Relaxed surfaces of Mn2GaCr3Se8 (R-3m)

Miller indices refer to the conventional cell with roughly a = 7.6 Å, c = 18.6 Å. A slab's termination, or an adsorbate's site, needn't be the most stable one. Unless it was free, the lattice is the bulk crystal's, which may come from another functional.

A (0001) slab (12 Cr, 4 Ga, 8 Mn and 32 Se atoms), relaxed in r2SCAN:
56
Lattice="7.552 0 0 0 13.0804 0 0 0 26.6203" pbc="T T F"
Ga 0 0.126 7.351
Se 3.776 4.752 8.612
Se 1.947 7.58 8.739
Se 5.605 7.58 8.739
Se 0 11.029 8.688
Se 1.86 1.086 8.795
Se 5.692 1.086 8.795
Se 3.776 10.901 8.824
Se 0 4.374 8.861
Mn 3.776 2.563 9.638
Mn 0 8.702 9.752
Cr 3.776 8.701 10.105
Cr 1.9 11.973 10.137
Cr 5.652 11.973 10.137
Cr 0 2.204 10.164
Cr 1.878 5.492 10.153
Cr 5.674 5.492 10.153
Se 3.776 6.558 11.507
Se 0 13.066 11.469
Se 1.814 3.318 11.622
Se 5.738 3.318 11.622
Se 1.961 9.845 11.6
Se 5.59 9.845 11.6
Se 0 6.395 11.698
Se 3.776 12.866 11.672
Mn 3.776 2.106 12.673
Mn 0 8.707 12.723
Ga 0 4.358 13.311
Ga 3.776 10.898 13.309
Mn 0 0.009 13.899
Mn 3.776 6.611 13.95
Se 0 2.322 14.924
Se 3.776 8.933 14.95
Se 1.814 5.398 15.001
Se 5.738 5.398 15.001
Se 1.961 11.952 15.024
Se 5.591 11.952 15.024
Se 3.776 2.158 15.116
Se 0 8.731 15.153
Cr 3.776 0.015 16.518
Cr 1.878 3.223 16.47
Cr 5.674 3.223 16.47
Cr 0 6.512 16.458
Cr 1.899 9.824 16.485
Cr 5.653 9.824 16.485
Mn 0 0.011 16.868
Mn 3.776 6.149 16.989
Se 0 4.342 17.762
Se 1.86 7.63 17.826
Se 5.692 7.63 17.826
Se 3.776 10.896 17.799
Se 1.945 1.134 17.883
Se 5.607 1.134 17.883
Se 0 10.766 17.936
Se 3.776 3.96 18.012
Ga 0 8.588 19.27

A (0001) slab (6 Cr, 2 Ga, 4 Mn and 16 Se atoms, net moment 0.3 μB), relaxed in r2SCAN with the first 11 atoms held:
28
Lattice="7.552 0 0 -3.776 6.5402 0 0 0 25.8353" pbc="T T F"
Se 0 0 11.558
Se -1.74 3.356 11.679
Se 1.74 3.356 11.679
Se 0 6.369 11.679
Mn 3.776 2.18 12.525
Ga 0 4.36 13.31
Mn 0 0 14.095
Se 0 2.351 14.942
Se -1.74 5.365 14.942
Se 1.74 5.365 14.942
Se 3.776 2.18 15.062
Ga 0 0 7.279
Se 1.789 1.033 8.76
Se 5.763 1.033 8.76
Se 3.776 4.474 8.76
Se 0 4.36 8.862
Mn 3.776 2.18 9.677
Cr 0 2.184 10.183
Cr -1.885 5.448 10.183
Cr 1.885 5.448 10.183
Cr -1.887 3.271 16.446
Cr 1.887 3.271 16.446
Cr 0 6.539 16.446
Mn 0 0 17.238
Se 0 4.36 17.743
Se 2.041 1.178 17.89
Se 5.511 1.178 17.89
Se 3.776 4.183 17.89

A (0001) slab (6 Cr, 2 Ga, 4 Mn and 16 Se atoms, net moment 0.6 μB), relaxed in r2SCAN with the first 11 atoms held:
28
Lattice="7.552 0 0 -3.776 6.5402 0 0 0 25.8353" pbc="T T F"
Se 0 0 11.558
Se -1.74 3.356 11.679
Se 1.74 3.356 11.679
Se 0 6.369 11.679
Mn 3.776 2.18 12.525
Ga 0 4.36 13.31
Mn 0 0 14.095
Se 0 2.351 14.942
Se -1.74 5.365 14.942
Se 1.74 5.365 14.942
Se 3.776 2.18 15.062
Ga 0 0 7.19
Se 1.779 1.027 8.766
Se 5.773 1.027 8.766
Se 3.776 4.486 8.766
Se 0 4.36 8.863
Mn 3.776 2.18 9.624
Cr 0 2.183 10.183
Cr -1.885 5.449 10.183
Cr 1.885 5.449 10.183
Cr 3.776 0 16.445
Cr -1.888 3.27 16.445
Cr 1.888 3.27 16.445
Mn 0 0 17.178
Se 0 4.36 17.747
Se 2.03 1.172 17.886
Se 5.521 1.172 17.886
Se 3.776 4.196 17.886

A (01-12) slab (12 Cr, 4 Ga, 8 Mn and 32 Se atoms), relaxed in r2SCAN with the first 28 atoms held:
56
Lattice="7.552 0 0 0 15.1104 0 0 0 23.7401" pbc="T T F"
Mn 0 1.875 9.795
Mn 0 9.43 9.795
Se 3.776 3.947 11.05
Se 3.776 7.383 11.017
Se 3.776 11.502 11.05
Se 3.776 14.938 11.017
Cr 1.888 5.665 11.138
Cr 5.664 5.665 11.138
Cr 1.888 13.22 11.138
Cr 5.664 13.22 11.138
Se 0 7.382 11.226
Se 0 14.937 11.226
Se 0 3.947 11.259
Se 0 11.502 11.259
Mn 3.776 1.899 12.481
Mn 3.776 9.454 12.481
Se 1.74 5.643 13.687
Se 5.812 5.643 13.687
Se 1.74 13.198 13.687
Se 5.812 13.198 13.687
Ga 0 0 13.809
Cr 0 3.778 13.809
Ga 0 7.555 13.809
Cr 0 11.333 13.809
Se 1.74 1.912 13.93
Se 5.812 1.912 13.93
Se 1.74 9.467 13.93
Se 5.812 9.467 13.93
Se 1.982 1.637 8.191
Se 5.57 1.637 8.191
Se 1.982 9.192 8.191
Se 5.57 9.192 8.191
Mn 0 6.942 8.432
Mn 0 14.498 8.432
Se 2.074 5.599 8.482
Se 5.478 5.599 8.482
Se 2.074 13.154 8.482
Se 5.478 13.154 8.482
Cr 3.776 7.441 8.603
Cr 3.776 14.996 8.603
Ga 3.776 3.363 8.682
Ga 3.776 10.918 8.682
Mn 3.776 5.646 15.333
Mn 3.776 13.202 15.333
Cr 1.881 1.891 16.329
Cr 5.671 1.891 16.329
Se 0 3.603 16.334
Cr 1.881 9.447 16.329
Cr 5.671 9.447 16.329
Se 0 11.158 16.334
Se 0 0.195 16.381
Se 0 7.75 16.381
Se 3.776 0.24 16.612
Se 3.776 7.795 16.612
Se 3.776 3.546 16.67
Se 3.776 11.102 16.67

A (01-15) slab (24 Cr, 8 Ga, 16 Mn and 64 Se atoms, net moment 0.2 μB), relaxed in r2SCAN with the first 73 atoms held:
112
Lattice="7.552 0 0 0 25.0509 0 0 0 31.5917" pbc="T T F"
Se 0 20.393 11.376
Se 3.776 20.304 11.565
Se 1.74 1.678 11.678
Se 5.812 1.678 11.678
Se 2.036 14.203 11.678
Se 5.516 14.203 11.678
Cr 0 3.417 12.363
Cr 3.776 15.942 12.363
Se 1.74 5.156 13.049
Se 5.812 5.156 13.049
Se 2.036 17.681 13.049
Se 5.516 17.681 13.049
Se 3.776 11.581 13.162
Se 0 24.106 13.162
Se 0 11.491 13.351
Se 3.776 24.017 13.351
Mn 3.776 9.118 13.583
Mn 0 21.643 13.583
Cr 1.888 0.571 13.974
Cr 5.664 0.571 13.974
Ga 0 6.834 13.974
Cr 1.888 13.097 13.974
Cr 5.664 13.097 13.974
Ga 3.776 19.359 13.974
Mn 3.776 4.55 14.365
Mn 0 17.075 14.365
Se 0 2.176 14.597
Se 3.776 14.702 14.597
Se 3.776 2.087 14.787
Se 0 14.612 14.787
Se 1.74 8.512 14.899
Se 5.812 8.512 14.899
Se 2.036 21.037 14.899
Se 5.516 21.037 14.899
Cr 0 10.251 15.585
Cr 3.776 22.776 15.585
Se 1.74 11.99 16.271
Se 5.812 11.99 16.271
Se 2.036 24.515 16.271
Se 5.516 24.515 16.271
Se 0 5.889 16.384
Se 3.776 18.415 16.384
Se 3.776 5.8 16.573
Se 0 18.325 16.573
Mn 0 3.426 16.805
Mn 3.776 15.952 16.805
Ga 3.776 1.142 17.196
Cr 1.888 7.405 17.196
Cr 5.664 7.405 17.196
Ga 0 13.668 17.196
Cr 1.888 19.93 17.196
Cr 5.664 19.93 17.196
Mn 3.776 11.384 17.587
Mn 0 23.909 17.587
Se 0 9.01 17.819
Se 3.776 21.536 17.819
Se 3.776 8.921 18.008
Se 0 21.446 18.008
Se 2.036 2.82 18.121
Se 5.516 2.82 18.121
Se 1.74 15.346 18.121
Se 5.812 15.346 18.121
Cr 3.776 4.559 18.807
Cr 0 17.085 18.807
Se 2.036 6.298 19.493
Se 5.516 6.298 19.493
Se 1.74 18.824 19.493
Se 5.812 18.824 19.493
Se 3.776 0.197 19.606
Se 0 12.723 19.606
Se 0 0.108 19.795
Se 3.776 12.634 19.795
Mn 0 10.26 20.027
Se 1.672 19.795 8.388
Se 5.88 19.795 8.388
Mn 3.776 20.798 8.984
Cr 0 21.466 9.227
Se 1.784 23.311 9.572
Se 5.768 23.311 9.572
Se 0 17.13 10.001
Se 3.776 17.14 10.117
Cr 1.861 18.687 10.719
Cr 5.691 18.687 10.719
Ga 0 24.401 10.775
Mn 3.776 22.881 11.134
Mn 0 15.488 11.809
Mn 3.776 2.975 12.061
Mn 3.776 17.418 19.451
Cr 1.896 1.756 20.266
Cr 5.656 1.756 20.266
Ga 0 20.483 20.307
Ga 3.776 7.78 20.509
Cr 1.869 14.246 20.461
Cr 5.683 14.246 20.461
Mn 0 5.551 20.934
Se 3.776 3.295 21.018
Se 0 15.862 21.047
Se 0 3.087 21.295
Se 2.029 9.755 21.328
Se 5.523 9.755 21.328
Se 3.776 15.756 21.267
Cr 3.776 11.441 22.076
Se 1.92 13.072 22.725
Se 5.632 13.072 22.725
Se 3.776 7.015 22.842
Se 0 6.983 22.972
Mn 0 11.41 22.958
Cr 1.897 8.574 23.475
Cr 5.655 8.574 23.475
Ga 3.776 14.588 23.565
Se 3.776 10.117 24.257
Se 0 9.778 24.717

A (10-14) slab (18 Cr, 6 Ga, 12 Mn and 48 Se atoms), relaxed in r2SCAN with the first 28 atoms held:
84
Lattice="7.552 0 0 0 21.3647 0 0 0 23.9186" pbc="T T F"
Se 3.776 7.917 10.918
Se 0 8.126 10.918
Se 3.776 18.599 10.918
Se 0 18.808 10.918
Ga 3.776 5.334 11.089
Cr 0 10.675 11.089
Ga 3.776 16.017 11.089
Cr 0 21.358 11.089
Se 0 2.543 11.26
Se 3.776 2.752 11.26
Se 0 13.225 11.26
Se 3.776 13.434 11.26
Se 1.74 0.113 12.954
Se 5.812 0.113 12.954
Cr 1.888 2.663 12.978
Cr 5.664 2.663 12.978
Se 2.036 5.212 13.001
Se 5.516 5.212 13.001
Mn 0 6.661 12.989
Mn 3.776 9.347 12.967
Se 1.74 10.795 12.954
Se 5.812 10.795 12.954
Cr 1.888 13.345 12.978
Cr 5.664 13.345 12.978
Se 2.036 15.894 13.001
Se 5.516 15.894 13.001
Mn 0 17.343 12.989
Mn 3.776 20.029 12.967
Se 0 2.241 6.886
Se 0 12.923 6.886
Se 3.776 3.058 6.993
Se 3.776 13.74 6.993
Se 0 8.323 7.394
Se 0 19.005 7.394
Se 3.776 7.806 7.461
Se 3.776 18.489 7.461
Cr 3.776 5.33 7.669
Cr 3.776 16.012 7.669
Ga 0 0.057 7.81
Ga 0 10.739 7.81
Mn 0 3.668 8.914
Mn 0 14.35 8.914
Mn 3.776 1.605 8.989
Mn 3.776 12.287 8.989
Se 1.904 5.454 9.205
Se 5.648 5.454 9.205
Cr 1.88 8.028 9.153
Cr 5.672 8.028 9.153
Se 1.904 16.137 9.205
Se 5.648 16.137 9.205
Cr 1.88 18.711 9.153
Cr 5.672 18.711 9.153
Se 1.886 10.585 9.366
Se 5.665 10.585 9.366
Se 1.886 21.267 9.366
Se 5.665 21.267 9.366
Se 0 2.611 14.699
Se 3.776 2.774 14.699
Se 0 13.293 14.699
Se 3.776 13.456 14.699
Cr 3.776 5.31 14.954
Se 3.776 7.833 14.97
Se 0 8.084 14.979
Cr 3.776 15.992 14.954
Se 3.776 18.515 14.97
Se 0 18.767 14.979
Ga 0 0.072 15.077
Ga 0 10.755 15.077
Mn 3.776 0.437 15.616
Mn 3.776 11.12 15.616
Mn 0 4.868 15.798
Mn 0 15.551 15.798
Cr 1.892 7.973 16.491
Cr 5.66 7.973 16.491
Cr 1.892 18.655 16.491
Cr 5.66 18.655 16.491
Se 2.085 5.545 16.878
Se 5.467 5.545 16.878
Se 1.775 10.424 16.854
Se 5.777 10.424 16.854
Se 2.085 16.228 16.878
Se 5.467 16.228 16.878
Se 1.775 21.107 16.854
Se 5.777 21.107 16.854
